Relaxed structures: Ca3Fe3Si2SbO14

One point defect at a time was put into Ca3Fe3Si2SbO14: Si vacancy; Si-on-Fe antisite; Sb-on-Fe antisite. The perfect cell has 46 atoms. Its lattice was held, and the atoms relaxed.

Ca3Fe3Si2SbO14 (P321), spin-polarized, not the ground state, relaxed in r2SCAN:
{"group": "P321", "cell": {"a": 8.127, "c": 5.068}, "sites": [["Ca", "3e", 0, 0.4269, 0], ["Fe", "3f", 0, 0.7492, 0.5], ["O", "2d", "1/3", "2/3", 0.7636], ["O", "6g", 0.0808, 0.2238, 0.768], ["O", "6g", 0.1551, 0.677, 0.3104], ["Sb", "1a", 0, 0, 0], ["Si", "2d", "1/3", "2/3", 0.4479]]}

Ca3Fe3Si2SbO14 (P321), spin-polarized, not the ground state, relaxed in PBEsol:
{"group": "P321", "cell": {"a": 8.107, "c": 5.059}, "sites": [["Ca", "3e", 0, 0.5723, 0], ["Fe", "3f", 0, 0.2506, 0.5], ["O", "2d", "1/3", "2/3", 0.2329], ["O", "6g", 0.0812, 0.8552, 0.2327], ["O", "6g", 0.1536, 0.4777, 0.6911], ["Sb", "1a", 0, 0, 0], ["Si", "2d", "1/3", "2/3", 0.5505]]}

Ca3Fe3Si2SbO14 (P321), spin-polarized, not the ground state, relaxed in r2SCAN+rVV10:
{"group": "P321", "cell": {"a": 8.086, "c": 5.06}, "sites": [["Ca", "3e", 0, 0.4281, 0], ["Fe", "3f", 0, 0.7507, 0.5], ["O", "2d", "1/3", "2/3", 0.764], ["O", "6g", 0.0789, 0.2239, 0.7672], ["O", "6g", 0.155, 0.6781, 0.3091], ["Sb", "1a", 0, 0, 0], ["Si", "2d", "1/3", "2/3", 0.4476]]}

A neutral Si vacancy in Ca3Fe3Si2SbO14 (P321), 46-atom cell, spin-polarized, not the ground state, relaxed in r2SCAN (doubtful):
{"group": "P3", "cell": {"a": 8.127, "c": 10.137}, "sites": [["Ca", "3d", 0.012, 0.4367, 0.5051], ["Ca", "3d", 0.016, 0.4398, 0.0132], ["Fe", "3d", 0.0091, 0.7477, 0.2435], ["Fe", "3d", 0.2531, 0.2457, 0.7531], ["O", "1b", "1/3", "2/3", 0.4392], ["O", "1b", "1/3", "2/3", 0.8925], ["O", "1c", "2/3", "1/3", 0.1122], ["O", "1c", "2/3", "1/3", 0.6212], ["O", "3d", 0.0673, 0.2198, 0.879], ["O", "3d", 0.077, 0.2246, 0.3749], ["O", "3d", 0.1644, 0.724, 0.1501], ["O", "3d", 0.1659, 0.6945, 0.6644], ["O", "3d", 0.2275, 0.0938, 0.6064], ["O", "3d", 0.2288, 0.1024, 0.1107], ["O", "3d", 0.485, 0.3414, 0.845], ["O", "3d", 0.4861, 0.3454, 0.3341], ["Sb", "1a", 0, 0, 0.4935], ["Sb", "1a", 0, 0, 0.9952], ["Si", "1b", "1/3", "2/3", 0.7339], ["Si", "1c", "2/3", "1/3", 0.2698], ["Si", "1c", "2/3", "1/3", 0.7795]]}

A neutral Si vacancy in Ca3Fe3Si2SbO14 (P321), 46-atom cell, spin-polarized, not the ground state, relaxed in PBEsol (doubtful):
{"group": "P3", "cell": {"a": 8.107, "c": 10.119}, "sites": [["Ca", "3d", 0.016, 0.4411, 0.5046], ["Ca", "3d", 0.0182, 0.4424, 0.015], ["Fe", "3d", 0.0073, 0.7496, 0.2434], ["Fe", "3d", 0.2537, 0.2439, 0.7535], ["O", "1b", "1/3", "2/3", 0.4494], ["O", "1b", "1/3", "2/3", 0.8947], ["O", "1c", "2/3", "1/3", 0.111], ["O", "1c", "2/3", "1/3", 0.6203], ["O", "3d", 0.0661, 0.221, 0.8766], ["O", "3d", 0.0741, 0.2254, 0.3725], ["O", "3d", 0.1646, 0.7274, 0.1501], ["O", "3d", 0.1659, 0.6977, 0.6652], ["O", "3d", 0.2306, 0.0965, 0.6053], ["O", "3d", 0.2314, 0.1019, 0.1095], ["O", "3d", 0.4847, 0.3456, 0.3346], ["O", "3d", 0.4852, 0.3441, 0.846], ["Sb", "1a", 0, 0, 0.4931], ["Sb", "1a", 0, 0, 0.9942], ["Si", "1b", "1/3", "2/3", 0.7349], ["Si", "1c", "2/3", "1/3", 0.2696], ["Si", "1c", "2/3", "1/3", 0.7792]]}

A neutral Si-on-Fe antisite in Ca3Fe3Si2SbO14 (P321), 46-atom cell, spin-polarized, not the ground state, relaxed in r2SCAN:
{"group": "C2", "cell": {"a": 14.076, "b": 8.127, "c": 10.137, "beta": 90.0}, "sites": [["Ca", "4c", 0.0126, 0.5798, 0.2594], ["Ca", "4c", 0.2144, 0.2284, 0.7474], ["Ca", "4c", 0.2212, 0.1917, 0.2499], ["Fe", "2b", 0, 0.2538, 0.5], ["Fe", "4c", 0.1225, 0.856, 0.0039], ["Fe", "4c", 0.1232, 0.8893, 0.5074], ["O", "4c", 0.0364, 0.8179, 0.8663], ["O", "4c", 0.0406, 0.827, 0.37], ["O", "4c", 0.0583, 0.1622, 0.8864], ["O", "4c", 0.0725, 0.1624, 0.3615], ["O", "4c", 0.0736, 0.384, 0.0801], ["O", "4c", 0.077, 0.4068, 0.5962], ["O", "4c", 0.1117, 0.0421, 0.6491], ["O", "4c", 0.1204, 0.014, 0.1384], ["O", "4c", 0.1576, 0.6918, 0.5974], ["O", "4c", 0.1594, 0.6617, 0.0994], ["O", "4c", 0.1621, 0.5166, 0.3684], ["O", "4c", 0.1696, 0.4914, 0.8658], ["O", "4c", 0.2391, 0.929, 0.4094], ["O", "4c", 0.2405, 0.8908, 0.9101], ["Sb", "4c", 0.0045, 0.0042, 0.2467], ["Si", "2a", 0, 0.262, 0], ["Si", "4c", 0.164, 0.5103, 0.5262], ["Si", "4c", 0.1694, 0.4849, 0.0232]]}

A neutral Si-on-Fe antisite in Ca3Fe3Si2SbO14 (P321), 46-atom cell, spin-polarized, not the ground state, relaxed in PBEsol:
{"group": "C2", "cell": {"a": 14.042, "b": 8.107, "c": 10.119, "beta": 90.0}, "sites": [["Ca", "4c", 0.0156, 0.5795, 0.7598], ["Ca", "4c", 0.2135, 0.2291, 0.2483], ["Ca", "4c", 0.2218, 0.1884, 0.749], ["Fe", "2a", 0, 0.2536, 0], ["Fe", "4c", 0.1225, 0.8549, 0.5032], ["Fe", "4c", 0.1247, 0.8907, 0.0064], ["O", "4c", 0.0367, 0.8147, 0.366], ["O", "4c", 0.0422, 0.8256, 0.8704], ["O", "4c", 0.0604, 0.1631, 0.3858], ["O", "4c", 0.0734, 0.3848, 0.5815], ["O", "4c", 0.0736, 0.1634, 0.862], ["O", "4c", 0.0752, 0.4089, 0.0974], ["O", "4c", 0.1123, 0.0435, 0.1471], ["O", "4c", 0.12, 0.0154, 0.6355], ["O", "4c", 0.1583, 0.6945, 0.098], ["O", "4c", 0.1608, 0.6624, 0.6004], ["O", "4c", 0.1621, 0.5179, 0.8675], ["O", "4c", 0.1717, 0.4894, 0.3651], ["O", "4c", 0.2396, 0.8885, 0.4078], ["O", "4c", 0.2399, 0.9285, 0.9074], ["Sb", "4c", 0.0043, 0.004, 0.747], ["Si", "2b", 0, 0.2612, 0.5], ["Si", "4c", 0.1632, 0.5115, 0.0262], ["Si", "4c", 0.1704, 0.4841, 0.5234]]}

A neutral Sb-on-Fe antisite in Ca3Fe3Si2SbO14 (P321), 46-atom cell, spin-polarized, not the ground state, relaxed in r2SCAN:
{"group": "C2", "cell": {"a": 14.076, "b": 8.127, "c": 10.137, "beta": 90.0}, "sites": [["Ca", "4c", 0.0149, 0.5785, 0.7539], ["Ca", "4c", 0.2158, 0.2125, 0.2524], ["Ca", "4c", 0.2253, 0.1825, 0.7327], ["Fe", "2b", 0, 0.2446, 0.5], ["Fe", "4c", 0.1256, 0.8686, 0.4947], ["Fe", "4c", 0.1288, 0.866, 0.0023], ["O", "4c", 0.0417, 0.8116, 0.3594], ["O", "4c", 0.0438, 0.8274, 0.8647], ["O", "4c", 0.0712, 0.4028, 0.0868], ["O", "4c", 0.0737, 0.1486, 0.3612], ["O", "4c", 0.0767, 0.3975, 0.5962], ["O", "4c", 0.0784, 0.1794, 0.8489], ["O", "4c", 0.0901, 0.0636, 0.104], ["O", "4c", 0.1122, 0.0284, 0.6275], ["O", "4c", 0.1558, 0.6814, 0.1118], ["O", "4c", 0.162, 0.6779, 0.5946], ["O", "4c", 0.1674, 0.5314, 0.874], ["O", "4c", 0.1759, 0.4842, 0.3745], ["O", "4c", 0.2384, 0.9108, 0.3932], ["O", "4c", 0.2444, 0.913, 0.9046], ["Sb", "2a", 0, 0.2243, 0], ["Sb", "4c", 0.0041, 0.0011, 0.745], ["Si", "4c", 0.1651, 0.5076, 0.0301], ["Si", "4c", 0.1684, 0.4909, 0.5323]]}

A neutral Sb-on-Fe antisite in Ca3Fe3Si2SbO14 (P321), 46-atom cell, spin-polarized, not the ground state, relaxed in PBEsol:
{"group": "C2", "cell": {"a": 14.042, "b": 8.107, "c": 10.119, "beta": 90.0}, "sites": [["Ca", "4c", 0.0192, 0.5777, 0.2534], ["Ca", "4c", 0.2153, 0.2159, 0.754], ["Ca", "4c", 0.2261, 0.1807, 0.2322], ["Fe", "2a", 0, 0.2431, 0], ["Fe", "4c", 0.1243, 0.8656, 0.9949], ["Fe", "4c", 0.1304, 0.871, 0.5009], ["O", "4c", 0.0406, 0.8069, 0.8599], ["O", "4c", 0.0455, 0.8255, 0.3662], ["O", "4c", 0.0705, 0.4072, 0.589], ["O", "4c", 0.0746, 0.148, 0.8628], ["O", "4c", 0.0768, 0.3951, 0.0961], ["O", "4c", 0.0792, 0.1811, 0.3479], ["O", "4c", 0.0915, 0.0646, 0.6035], ["O", "4c", 0.1136, 0.0263, 0.1272], ["O", "4c", 0.1566, 0.6875, 0.6107], ["O", "4c", 0.1628, 0.6758, 0.0954], ["O", "4c", 0.1677, 0.5324, 0.3723], ["O", "4c", 0.1772, 0.4813, 0.8726], ["O", "4c", 0.2372, 0.9068, 0.8929], ["O", "4c", 0.2445, 0.9165, 0.4025], ["Sb", "2b", 0, 0.2263, 0.5], ["Sb", "4c", 0.0042, 0, 0.2445], ["Si", "4c", 0.1646, 0.5115, 0.5296], ["Si", "4c", 0.1696, 0.4881, 0.0314]]}

A neutral Sb-on-Fe antisite in Ca3Fe3Si2SbO14 (P321), 46-atom cell, spin-polarized, not the ground state, relaxed in r2SCAN+rVV10:
{"group": "C2", "cell": {"a": 14.005, "b": 8.086, "c": 10.12, "beta": 90.0}, "sites": [["Ca", "4c", 0.0131, 0.5763, 0.7528], ["Ca", "4c", 0.2166, 0.2113, 0.2523], ["Ca", "4c", 0.2251, 0.1864, 0.7326], ["Fe", "2b", 0, 0.242, 0.5], ["Fe", "4c", 0.1244, 0.8699, 0.4951], ["Fe", "4c", 0.128, 0.8656, 0.0025], ["O", "4c", 0.0408, 0.8104, 0.3598], ["O", "4c", 0.0424, 0.8257, 0.8655], ["O", "4c", 0.0714, 0.403, 0.0875], ["O", "4c", 0.0746, 0.1476, 0.3612], ["O", "4c", 0.0768, 0.3954, 0.5969], ["O", "4c", 0.0789, 0.1793, 0.8493], ["O", "4c", 0.0907, 0.0642, 0.1042], ["O", "4c", 0.1125, 0.0304, 0.628], ["O", "4c", 0.1563, 0.6817, 0.1121], ["O", "4c", 0.1606, 0.6788, 0.5956], ["O", "4c", 0.1682, 0.5292, 0.8736], ["O", "4c", 0.1742, 0.4863, 0.3735], ["O", "4c", 0.2378, 0.9131, 0.3941], ["O", "4c", 0.2434, 0.9124, 0.9035], ["Sb", "2a", 0, 0.2246, 0], ["Sb", "4c", 0.004, 0.0007, 0.7454], ["Si", "4c", 0.1659, 0.5072, 0.0302], ["Si", "4c", 0.1678, 0.4918, 0.5318]]}
